Relaxed surfaces of Ba9Sn3O4Na2 (Cmmm)

Miller indices refer to the conventional cell with roughly a = 5.6 Å, b = 39.0 Å, c = 5.6 Å. A slab's termination, or an adsorbate's site, needn't be the most stable one. Unless it was free, the lattice is the bulk crystal's, which may come from another functional.

A (021) slab (18 Ba, 4 Na, 8 O and 6 Sn atoms), relaxed in RPBE with the first 17 atoms held:
36
Lattice="5.559 0 0 2.7795 19.8832 0 0 0 26.7288" pbc="T T F"
Ba 2.779 6.397 10.979
O 5.559 6.395 10.978
Sn 5.559 17.568 11.335
O 2.779 8.858 11.693
Ba 5.559 8.856 11.692
Ba 5.559 0.403 12.124
Ba 2.779 11.355 12.417
Sn 2.779 2.996 12.876
Ba 5.559 14.124 13.22
O 2.779 14.154 13.229
Na 5.559 5.175 13.508
Ba 2.779 16.796 13.996
Na 2.779 8.534 14.483
O 2.779 19.439 14.762
Ba 5.559 19.468 14.771
Sn 5.559 10.713 15.115
Ba 5.559 2.354 15.574
Ba 5.559 15.26 7.886
O 2.779 15.861 8.18
Na 2.779 11.392 8.612
Ba 2.779 18.206 8.646
Ba 2.779 1.11 9.535
O 5.559 1.232 9.692
Sn 5.559 12.361 9.987
Ba 5.559 3.844 10.234
Ba 2.779 14.803 10.523
O 5.559 5.082 15.896
Ba 2.779 13.647 15.929
Ba 2.779 4.875 16.187
Sn 5.559 16.142 16.253
Ba 5.559 7.27 16.877
O 2.779 7.583 16.882
Ba 2.779 9.88 17.506
Ba 2.779 18.6 17.459
Sn 2.779 1.497 17.819
Na 5.559 2.258 19.361

A (021) slab (18 Ba, 4 Na, 8 O and 6 Sn atoms), relaxed in RPBE with the first 25 atoms held:
36
Lattice="5.559 0 0 2.7795 19.8832 0 0 0 26.7288" pbc="T T F"
Ba 5.559 15.26 6.636
O 2.779 15.861 6.93
Na 2.779 11.392 7.362
Ba 2.779 18.206 7.396
Ba 2.779 1.11 8.285
O 5.559 1.232 8.442
Sn 5.559 12.361 8.737
Ba 5.559 3.844 8.984
Ba 2.779 14.803 9.273
Ba 2.779 6.397 9.729
O 5.559 6.395 9.728
Sn 5.559 17.568 10.085
O 2.779 8.858 10.443
Ba 5.559 8.856 10.442
Ba 5.559 0.403 10.874
Ba 2.779 11.355 11.167
Sn 2.779 2.996 11.626
Ba 5.559 14.124 11.97
O 2.779 14.154 11.979
Na 5.559 5.175 12.258
Ba 2.779 16.796 12.746
Na 2.779 8.534 13.233
O 2.779 19.439 13.512
Ba 5.559 19.468 13.521
Sn 5.559 10.713 13.865
Ba 5.559 2.302 14.414
O 5.559 5.071 14.665
Ba 2.779 13.639 14.677
Ba 2.779 4.856 14.914
Sn 5.559 16.138 15.008
Ba 5.559 7.255 15.636
O 2.779 7.577 15.619
Ba 2.779 18.551 16.236
Ba 2.779 9.873 16.252
Sn 2.779 1.466 16.61
Na 5.559 2.195 18.18

A (021) slab with N added as an adsorbate (18 Ba, 1 N, 4 Na, 8 O and 6 Sn atoms), relaxed in RPBE with the first 25 atoms held:
37
Lattice="5.559 0 0 2.7795 19.8832 0 0 0 26.7288" pbc="T T F"
Na 5.559 2.258 6.118
Sn 2.779 1.497 7.659
Ba 2.779 9.88 7.973
Ba 2.779 18.6 8.019
Ba 5.559 7.27 8.602
O 2.779 7.583 8.597
Sn 5.559 16.142 9.225
Ba 2.779 4.875 9.292
Ba 2.779 13.647 9.55
O 5.559 5.082 9.583
Ba 5.559 2.354 9.905
Sn 5.559 10.713 10.364
O 2.779 19.439 10.717
Ba 5.559 19.468 10.708
Na 2.779 8.534 10.996
Ba 2.779 16.796 11.483
Na 5.559 5.175 11.97
O 2.779 14.154 12.25
Ba 5.559 14.124 12.258
Sn 2.779 2.996 12.603
Ba 2.779 11.355 13.062
Ba 5.559 0.403 13.355
O 2.779 8.858 13.786
Ba 5.559 8.856 13.787
Sn 5.559 17.568 14.143
O 5.559 6.311 14.3
Ba 2.779 6.483 14.437
Ba 2.779 14.687 15.025
Ba 5.559 3.766 15.138
Sn 5.559 12.315 15.448
O 5.559 1.213 15.767
Ba 2.779 0.886 16.075
N 5.56 18.216 16.322
Ba 2.779 18.29 16.757
Na 2.779 11.332 16.857
O 2.779 15.904 17.21
Ba 5.559 15.711 17.427

A (021) slab with N added as an adsorbate (18 Ba, 1 N, 4 Na, 8 O and 6 Sn atoms), relaxed in RPBE with the first 25 atoms held:
37
Lattice="5.559 0 0 2.7795 19.8832 0 0 0 26.7288" pbc="T T F"
Ba 5.559 15.26 6.636
O 2.779 15.861 6.93
Na 2.779 11.392 7.362
Ba 2.779 18.206 7.396
Ba 2.779 1.11 8.285
O 5.559 1.232 8.442
Sn 5.559 12.361 8.737
Ba 5.559 3.844 8.984
Ba 2.779 14.803 9.273
Ba 2.779 6.397 9.729
O 5.559 6.395 9.728
Sn 5.559 17.568 10.085
O 2.779 8.858 10.443
Ba 5.559 8.856 10.442
Ba 5.559 0.403 10.874
Ba 2.779 11.355 11.167
Sn 2.779 2.996 11.626
Ba 5.559 14.124 11.97
O 2.779 14.154 11.979
Na 5.559 5.175 12.258
Ba 2.779 16.796 12.746
Na 2.779 8.534 13.233
O 2.779 19.439 13.512
Ba 5.559 19.468 13.521
Sn 5.559 10.713 13.865
Ba 5.57 2.224 14.453
O 5.55 5.068 14.661
Ba 2.795 4.842 14.923
Ba 2.695 13.75 14.863
N 7.584 16.154 15.109
Sn 5.489 16.108 15.163
Ba 5.571 7.248 15.639
O 2.792 7.556 15.619
Ba 2.798 9.883 16.207
Ba 2.718 18.291 16.302
Sn 2.807 1.45 16.641
Na 5.589 2.107 18.204

A (021) slab with N added as an adsorbate (18 Ba, 1 N, 4 Na, 8 O and 6 Sn atoms), relaxed in RPBE with the first 25 atoms held:
37
Lattice="5.559 0 0 2.7795 19.8832 0 0 0 26.7288" pbc="T T F"
Ba 5.559 15.26 6.636
O 2.779 15.861 6.93
Na 2.779 11.392 7.362
Ba 2.779 18.206 7.396
Ba 2.779 1.11 8.285
O 5.559 1.232 8.442
Sn 5.559 12.361 8.737
Ba 5.559 3.844 8.984
Ba 2.779 14.803 9.273
Ba 2.779 6.397 9.729
O 5.559 6.395 9.728
Sn 5.559 17.568 10.085
O 2.779 8.858 10.443
Ba 5.559 8.856 10.442
Ba 5.559 0.403 10.874
Ba 2.779 11.355 11.167
Sn 2.779 2.996 11.626
Ba 5.559 14.124 11.97
O 2.779 14.154 11.979
Na 5.559 5.175 12.258
Ba 2.779 16.796 12.746
Na 2.779 8.534 13.233
O 2.779 19.439 13.512
Ba 5.559 19.468 13.521
Sn 5.559 10.713 13.865
Ba 5.559 2.097 14.589
O 5.559 4.892 14.717
Ba 2.779 13.555 14.673
Ba 2.779 4.49 14.926
Sn 5.559 16.093 15.075
N 2.779 1.872 15.18
Ba 5.559 7.11 15.589
O 2.779 7.567 15.611
Ba 2.779 9.793 16.284
Ba 2.779 18.128 16.364
Sn 2.779 0.941 17.056
Na 5.559 1.909 18.621

A (021) slab with N added as an adsorbate (18 Ba, 1 N, 4 Na, 8 O and 6 Sn atoms), relaxed in RPBE with the first 25 atoms held:
37
Lattice="5.559 0 0 2.7795 19.8832 0 0 0 26.7288" pbc="T T F"
Na 5.559 2.258 6.118
Sn 2.779 1.497 7.659
Ba 2.779 9.88 7.973
Ba 2.779 18.6 8.019
Ba 5.559 7.27 8.602
O 2.779 7.583 8.597
Sn 5.559 16.142 9.225
Ba 2.779 4.875 9.292
Ba 2.779 13.647 9.55
O 5.559 5.082 9.583
Ba 5.559 2.354 9.905
Sn 5.559 10.713 10.364
O 2.779 19.439 10.717
Ba 5.559 19.468 10.708
Na 2.779 8.534 10.996
Ba 2.779 16.796 11.483
Na 5.559 5.175 11.97
O 2.779 14.154 12.25
Ba 5.559 14.124 12.258
Sn 2.779 2.996 12.603
Ba 2.779 11.355 13.062
Ba 5.559 0.403 13.355
O 2.779 8.858 13.786
Ba 5.559 8.856 13.787
Sn 5.559 17.568 14.143
O 5.559 6.318 14.172
Ba 2.779 6.324 14.343
N 2.779 3.523 14.779
Ba 2.779 14.836 14.98
Ba 5.559 3.847 15.133
Sn 5.559 12.388 15.509
O 5.559 1.131 15.792
Ba 2.779 1.347 16.016
Ba 2.779 18.327 16.738
Na 2.779 11.416 16.879
O 2.779 15.936 17.28
Ba 5.559 15.366 17.567

A (021) slab (18 Ba, 4 Na, 8 O and 6 Sn atoms), relaxed in RPBE with the first 25 atoms held:
36
Lattice="5.559 0 0 2.7795 19.8832 0 0 0 26.7288" pbc="T T F"
Na 5.559 2.258 6.118
Sn 2.779 1.497 7.659
Ba 2.779 9.88 7.973
Ba 2.779 18.6 8.019
Ba 5.559 7.27 8.602
O 2.779 7.583 8.597
Sn 5.559 16.142 9.225
Ba 2.779 4.875 9.292
Ba 2.779 13.647 9.55
O 5.559 5.082 9.583
Ba 5.559 2.354 9.905
Sn 5.559 10.713 10.364
O 2.779 19.439 10.717
Ba 5.559 19.468 10.708
Na 2.779 8.534 10.996
Ba 2.779 16.796 11.483
Na 5.559 5.175 11.97
O 2.779 14.154 12.25
Ba 5.559 14.124 12.258
Sn 2.779 2.996 12.603
Ba 2.779 11.355 13.062
Ba 5.559 0.403 13.355
O 2.779 8.858 13.786
Ba 5.559 8.856 13.787
Sn 5.559 17.568 14.143
O 5.559 6.308 14.27
Ba 2.779 6.471 14.4
Ba 2.779 14.802 14.957
Ba 5.559 3.854 15.186
Sn 5.559 12.346 15.49
O 5.559 1.236 15.779
Ba 2.779 1.124 15.935
Ba 2.779 18.204 16.841
Na 2.779 11.392 16.874
O 2.779 15.855 17.295
Ba 5.559 15.25 17.592

A (021) slab (36 Ba, 8 Na, 16 O and 12 Sn atoms), relaxed in r2SCAN+rVV10 with the first 26 atoms held:
72
Lattice="10.8646 0 0 2.7161 19.4261 0 0 0 26.1461" pbc="T T F"
Ba 5.432 1.923 11.256
Ba 10.865 1.923 11.256
Ba 2.716 12.632 11.544
Ba 8.148 12.632 11.544
Sn 2.716 4.455 11.987
Sn 8.148 4.455 11.987
O 2.716 15.337 12.324
Ba 5.432 15.337 12.324
O 8.148 15.337 12.324
Ba 10.865 15.337 12.324
Na 5.432 6.592 12.603
Na 10.865 6.592 12.603
Ba 2.716 17.934 13.073
Ba 8.148 17.934 13.073
Na 2.716 9.85 13.543
Na 8.148 9.85 13.543
Ba 2.716 1.105 13.822
O 5.432 1.105 13.822
Ba 8.148 1.105 13.822
O 10.865 1.105 13.822
Sn 5.432 11.987 14.159
Sn 10.865 11.987 14.159
Ba 5.432 3.81 14.602
Ba 10.865 3.81 14.602
Ba 2.716 14.519 14.89
Ba 8.148 14.519 14.89
Na 2.721 12.593 7.798
Na 8.147 12.663 7.817
Ba 10.841 0.037 8.136
Ba 3.039 2.318 8.551
Ba 7.895 2.349 8.602
O 10.736 2.338 8.708
O 5.413 2.858 8.875
Sn 5.44 13.506 9.305
Sn 10.859 13.48 9.313
Ba 10.868 5.157 9.531
Ba 5.422 5.333 9.506
Ba 8.148 16.211 9.575
Ba 2.717 15.93 9.708
Ba 2.703 7.806 10.227
Ba 8.158 7.798 10.226
O 10.862 7.555 10.384
O 5.428 7.691 10.481
Sn 5.331 18.739 10.493
Sn 10.96 18.727 10.508
Ba 10.861 10.151 10.936
Ba 5.435 10.178 10.963
O 8.171 9.947 11.278
O 2.694 9.961 11.272
O 5.454 6.48 14.874
O 10.842 6.495 14.869
Ba 2.713 6.263 15.184
Ba 8.153 6.29 15.21
Sn 10.769 17.141 15.638
O 2.721 8.751 15.666
Sn 5.534 17.129 15.653
O 8.151 8.887 15.762
Ba 5.446 8.636 15.919
Ba 10.855 8.644 15.92
Ba 5.431 0.512 16.438
Ba 10.865 0.231 16.571
Ba 2.726 11.109 16.641
Ba 8.145 11.284 16.615
Sn 2.709 2.936 16.841
Sn 8.154 2.961 16.833
O 2.735 13.584 17.271
O 8.277 14.104 17.438
Ba 11.118 14.093 17.544
Ba 5.109 14.124 17.596
Ba 8.172 16.404 18.01
Na 5.428 3.848 18.348
Na 10.866 3.779 18.329

A (021) slab (18 Ba, 4 Na, 8 O and 6 Sn atoms), relaxed in r2SCAN+rVV10 with the first 14 atoms held:
36
Lattice="5.4323 0 0 2.7161 19.4261 0 0 0 26.4253" pbc="T T F"
Sn 5.432 17.188 11.236
O 2.716 8.673 11.581
Ba 5.432 8.713 11.593
Ba 5.432 0.431 12.005
Ba 2.716 11.14 12.293
Sn 2.716 2.963 12.736
O 2.716 13.845 13.073
Ba 5.432 13.845 13.073
Na 5.432 5.099 13.352
Ba 2.716 16.442 13.822
Na 2.716 8.358 14.292
O 2.716 19.038 14.571
Ba 5.432 19.039 14.571
Sn 5.432 10.495 14.908
Ba 5.432 14.963 7.854
O 2.716 15.531 8.121
Na 2.716 11.081 8.563
Ba 2.716 17.872 8.66
Ba 2.716 1.127 9.435
O 5.432 1.178 9.581
Sn 5.432 12.074 9.905
Ba 5.432 3.78 10.264
Ba 2.716 14.479 10.427
Ba 2.716 6.352 10.885
O 5.432 6.18 11.173
Ba 5.432 2.282 15.428
O 5.432 5.008 15.639
Ba 2.716 13.348 15.741
Ba 2.716 4.769 15.914
Sn 5.432 15.798 16.059
O 2.716 7.424 16.538
Ba 5.432 7.113 16.715
Ba 2.716 9.709 17.197
Ba 2.716 18.162 17.265
Sn 2.716 1.479 17.606
Na 5.432 2.239 19.143

A (010) slab (9 Ba, 2 Na, 4 O and 3 Sn atoms), relaxed in r2SCAN+rVV10:
18
Lattice="5.384 0 0 0 5.4323 0 0 0 31.9707" pbc="T T F"
Ba 0 2.716 7.849
O 0 0 8.032
Na 2.692 0 8.331
Ba 0 0 10.46
Sn 2.692 2.716 10.482
Ba 2.692 0 13.212
O 0 0 13.32
Ba 0 2.716 13.256
Ba 0 0 15.985
Sn 2.692 2.716 15.985
O 0 0 18.651
Ba 0 2.716 18.715
Ba 2.692 0 18.759
Ba 0 0 21.511
Sn 2.692 2.716 21.489
Na 2.692 0 23.64
O 0 0 23.938
Ba 0 2.716 24.122

A (001) slab (18 Ba, 4 Na, 8 O and 6 Sn atoms), relaxed in r2SCAN+rVV10 with the first 18 atoms held:
36
Lattice="5.4323 0 0 2.7161 18.6651 0 0 0 23.876" pbc="T T F"
Sn 2.716 0 10.592
Ba 5.432 2.778 10.592
Sn 2.716 5.413 10.592
Na 5.432 7.637 10.592
Na 2.716 11.028 10.592
Sn 5.432 13.252 10.592
Ba 2.716 15.887 10.592
Ba 0 0 13.284
Ba 2.716 2.703 13.284
O 5.432 2.703 13.284
Ba 5.432 5.518 13.284
Ba 2.716 8.044 13.284
O 5.432 8.085 13.284
O 2.716 10.58 13.284
Ba 5.432 10.621 13.284
Ba 2.716 13.147 13.284
O 2.716 15.962 13.284
Ba 5.432 15.962 13.284
Ba 2.716 2.72 7.809
Ba 5.432 15.945 7.809
Ba 5.432 5.489 7.947
Ba 2.716 13.176 7.947
Ba 0 0 7.982
O 5.432 2.706 8.03
O 2.716 15.959 8.03
Ba 2.716 8.115 8.086
Ba 5.432 10.55 8.086
O 5.432 8.058 8.281
O 2.716 10.607 8.281
Sn 2.716 0 15.603
Sn 2.716 5.197 15.716
Sn 5.432 13.468 15.716
Ba 5.432 2.643 16.097
Ba 2.716 16.022 16.097
Na 5.432 6.635 16.749
Na 2.716 12.031 16.749

A (041) slab (54 Ba, 12 Na, 24 O and 18 Sn atoms), relaxed in r2SCAN+rVV10 with the first 42 atoms held:
108
Lattice="10.8646 0 0 2.7161 21.5484 0 0 0 29.7907" pbc="T T F"
Ba 2.716 11.388 12.138
Ba 8.148 11.388 12.138
Sn 5.432 17.513 12.564
Sn 10.865 17.513 12.564
Ba 5.432 2.089 12.989
Ba 10.865 2.089 12.989
Na 2.716 8.207 13.411
Na 8.148 8.207 13.411
O 2.716 13.827 13.545
Ba 5.432 13.826 13.545
O 8.148 13.827 13.545
Ba 10.865 13.826 13.545
Ba 2.716 19.919 13.952
Ba 8.148 19.919 13.952
Ba 2.716 4.277 14.252
O 5.432 4.313 14.272
Ba 8.148 4.277 14.252
O 10.865 4.313 14.272
Sn 5.432 10.134 14.522
Sn 10.865 10.134 14.522
Ba 2.716 16.168 14.895
Ba 8.148 16.168 14.895
Sn 2.716 0.653 15.269
Sn 8.148 0.653 15.269
O 2.716 6.474 15.519
Ba 5.432 6.509 15.539
O 8.148 6.474 15.519
Ba 10.865 6.509 15.539
Ba 2.716 12.416 15.839
Ba 8.148 12.416 15.839
O 2.716 18.509 16.246
Ba 5.432 18.509 16.246
O 8.148 18.509 16.246
Ba 10.865 18.509 16.246
Na 5.432 2.579 16.38
Na 10.865 2.579 16.38
Ba 2.716 8.697 16.801
Ba 8.148 8.697 16.801
Sn 5.432 14.822 17.227
Sn 10.865 14.822 17.227
Ba 2.716 20.947 17.653
Ba 8.148 20.947 17.653
Na 2.737 12.267 8.434
Ba 5.757 16.349 8.413
Sn 5.476 20.034 8.392
Na 8.155 12.2 8.453
Ba 10.799 15.99 8.507
Ba 5.459 4.742 8.618
Ba 10.836 4.738 8.62
O 2.249 16.487 9.093
O 8.126 16.501 9.055
Ba 0.304 0.902 9.237
Ba 5.158 0.905 9.249
Ba 2.716 7.083 9.693
Ba 8.148 7.094 9.707
O 5.435 6.78 9.847
O 10.861 6.773 9.847
Sn 10.869 12.721 10.039
Sn 5.456 12.78 10.027
Ba 2.684 18.621 10.077
Ba 8.189 18.678 10.227
Sn 2.718 3.437 10.546
Sn 8.147 3.379 10.524
Ba 5.431 9.202 10.973
Ba 10.867 9.19 10.985
Ba 2.77 15.046 11.022
Ba 8.148 15.027 11.108
O 2.723 8.889 11.225
O 8.141 8.903 11.23
O 8.179 21.327 11.479
O 2.691 21.351 11.465
Ba 5.416 21.031 11.71
Ba 10.882 21.272 11.669
Na 5.43 5.369 11.874
Na 10.866 5.369 11.875
Na 2.715 5.418 17.916
Na 8.151 5.417 17.917
Ba 5.415 11.063 18.122
Ba 10.881 11.304 18.08
O 2.741 10.984 18.326
O 8.118 11.008 18.312
O 5.439 1.884 18.56
O 10.857 1.898 18.566
Ba 8.149 17.309 18.683
Ba 2.714 1.596 18.806
Ba 8.15 1.585 18.817
Ba 2.662 17.289 18.769
Sn 10.863 7.35 19.245
Sn 5.434 7.408 19.267
Ba 8.108 13.657 19.564
Ba 2.748 13.714 19.714
Sn 5.428 19.615 19.752
Sn 10.841 19.555 19.763
O 2.72 4.014 19.943
O 8.146 4.007 19.944
Ba 5.433 3.692 20.083
Ba 10.865 3.703 20.097
Ba 8.423 9.882 20.542
Ba 2.412 9.885 20.554
O 3.183 15.848 20.698
O 8.171 15.834 20.736
Ba 2.745 6.049 21.17
Ba 8.122 6.045 21.173
Ba 5.497 16.345 21.284
Na 8.142 20.135 21.338
Sn 10.821 12.301 21.399
Ba 10.54 15.986 21.378
Na 2.696 20.068 21.356

A (100) slab (36 Ba, 8 Na, 16 O and 12 Sn atoms), relaxed in r2SCAN+rVV10 with the first 36 atoms held:
72
Lattice="5.384 0 0 0 37.3301 0 0 0 23.9484" pbc="T T F"
Sn 2.692 0 10.616
Ba 0 2.703 10.616
Sn 2.692 5.413 10.616
Ba 0 8.044 10.616
O 0 10.58 10.616
Na 2.692 11.028 10.616
Ba 0 13.147 10.616
Ba 2.692 15.887 10.616
O 0 15.962 10.616
Ba 0 18.665 10.616
O 0 21.368 10.616
Ba 2.692 21.443 10.616
Ba 0 24.183 10.616
Na 2.692 26.302 10.616
O 0 26.75 10.616
Ba 0 29.286 10.616
Sn 2.692 31.917 10.616
Ba 0 34.627 10.616
Ba 0 0 13.332
O 0 2.703 13.332
Ba 2.692 2.778 13.332
Ba 0 5.518 13.332
Na 2.692 7.637 13.332
O 0 8.085 13.332
Ba 0 10.621 13.332
Sn 2.692 13.252 13.332
Ba 0 15.962 13.332
Sn 2.692 18.665 13.332
Ba 0 21.368 13.332
Sn 2.692 24.078 13.332
Ba 0 26.709 13.332
O 0 29.245 13.332
Na 2.692 29.693 13.332
Ba 0 31.812 13.332
O 0 34.627 13.332
Ba 2.692 34.553 13.332
Ba 0 0 7.821
Ba 0 5.643 7.769
Ba 0 15.949 7.787
Ba 0 21.381 7.787
Ba 0 31.687 7.769
Ba 0 10.649 7.891
Ba 0 26.681 7.891
Ba 2.692 2.774 7.976
Ba 2.692 34.556 7.976
O 0 2.654 8.054
Na 2.692 7.906 8.132
O 0 8.083 8.057
O 0 29.247 8.057
Na 2.692 29.424 8.132
O 0 34.676 8.054
Sn 2.692 13.183 8.234
Sn 2.692 24.147 8.234
Sn 2.692 18.665 8.301
Sn 2.692 0 15.647
Sn 2.692 5.482 15.715
Sn 2.692 31.848 15.715
Na 2.692 10.759 15.816
Na 2.692 26.571 15.816
O 0 10.582 15.892
O 0 16.011 15.894
O 0 21.319 15.894
O 0 26.748 15.892
Ba 2.692 15.891 15.972
Ba 2.692 21.44 15.972
Ba 0 8.016 16.058
Ba 0 18.665 16.128
Ba 0 29.314 16.058
Ba 0 2.716 16.161
Ba 0 13.022 16.18
Ba 0 24.308 16.18
Ba 0 34.614 16.161

A (110) slab (18 Ba, 4 Na, 8 O and 6 Sn atoms), relaxed in r2SCAN+rVV10 with the first 14 atoms held:
36
Lattice="5.384 0 0 0 18.8617 0 0 0 26.1567" pbc="T T F"
Ba 0 17.36 11.377
Sn 2.692 14.678 11.767
Ba 0 12.075 12.146
O 0 9.566 12.511
Na 2.692 9.122 12.576
Ba 0 7.025 12.881
O 0 4.239 13.286
Ba 2.692 4.313 13.276
Ba 0 1.565 13.676
Ba 2.692 17.678 14.076
O 0 17.752 14.065
Ba 0 14.965 14.47
O 0 12.425 14.84
Na 2.692 12.869 14.775
Ba 2.692 4.032 7.936
O 0 3.36 8.097
Ba 0 0.947 8.235
Ba 2.692 16.93 8.757
O 0 16.81 8.883
Ba 0 14.108 9.005
O 0 11.637 9.645
Na 2.692 11.883 9.68
Ba 0 9.119 9.778
Sn 2.692 6.661 10.414
Ba 0 4.049 10.531
Sn 2.692 1.2 10.702
Ba 0 9.953 15.097
Sn 2.692 7.395 15.823
Sn 2.692 1.873 15.961
Ba 0 4.404 16.097
Sn 2.692 15.345 16.825
Ba 0 18.138 16.879
Na 2.692 10.3 17.548
Ba 0 12.946 17.513
O 0 10.389 17.719
Ba 0 8.098 18.239

A (001) slab (36 Ba, 8 Na, 16 O and 12 Sn atoms), relaxed in r2SCAN+rVV10 with the first 22 atoms held:
72
Lattice="5.4323 0 0 0 37.3301 0 0 0 26.568" pbc="T T F"
Ba 0 0 13.284
O 0 2.703 13.284
Ba 2.716 2.703 13.284
Ba 0 5.518 13.284
Ba 2.716 8.044 13.284
O 0 8.085 13.284
Ba 0 10.621 13.284
O 2.716 10.58 13.284
Ba 2.716 13.147 13.284
Ba 0 15.962 13.284
O 2.716 15.962 13.284
Ba 2.716 18.665 13.284
Ba 0 21.368 13.284
O 2.716 21.368 13.284
Ba 2.716 24.183 13.284
Ba 0 26.709 13.284
O 2.716 26.75 13.284
O 0 29.245 13.284
Ba 2.716 29.286 13.284
Ba 0 31.812 13.284
O 0 34.627 13.284
Ba 2.716 34.627 13.284
Ba 2.716 2.853 7.903
Ba 0 0.192 7.964
O 0 2.622 8.032
Ba 0 5.617 7.997
Ba 2.716 8.203 8.043
Ba 2.716 13.365 7.964
Ba 0 16.443 8.008
O 2.716 15.797 8.07
Ba 0 10.623 8.158
O 0 8.11 8.358
O 2.716 10.59 8.365
Na 2.716 25.3 9.852
Na 0 30.538 9.924
Sn 2.716 0.097 10.33
Sn 2.716 5.401 10.4
Sn 0 13.39 10.45
Ba 2.716 21.309 10.427
Ba 2.716 16.169 10.557
Ba 0 34.461 10.569
Ba 0 2.805 10.674
Na 0 7.7 10.715
Na 2.716 11.116 10.656
Sn 0 18.672 10.846
Sn 0 23.87 10.89
Sn 2.716 32.072 10.87
Sn 2.716 0.007 15.722
Sn 2.716 5.205 15.678
Sn 0 13.407 15.698
Ba 2.716 21.47 15.894
Na 2.716 26.365 15.853
Na 0 29.781 15.912
Ba 2.716 15.796 15.999
Ba 0 34.834 16.011
Ba 0 2.644 16.141
Sn 2.716 32.055 16.118
Sn 0 18.762 16.238
Sn 0 24.066 16.168
Na 2.716 11.873 16.644
Na 0 6.635 16.715
O 2.716 26.775 18.21
O 0 29.255 18.203
Ba 2.716 29.288 18.41
O 2.716 21.287 18.536
Ba 0 26.868 18.525
O 0 34.462 18.498
Ba 2.716 18.857 18.604
Ba 2.716 24.282 18.571
Ba 0 32.03 18.604
Ba 2.716 35.108 18.56
Ba 0 21.518 18.665
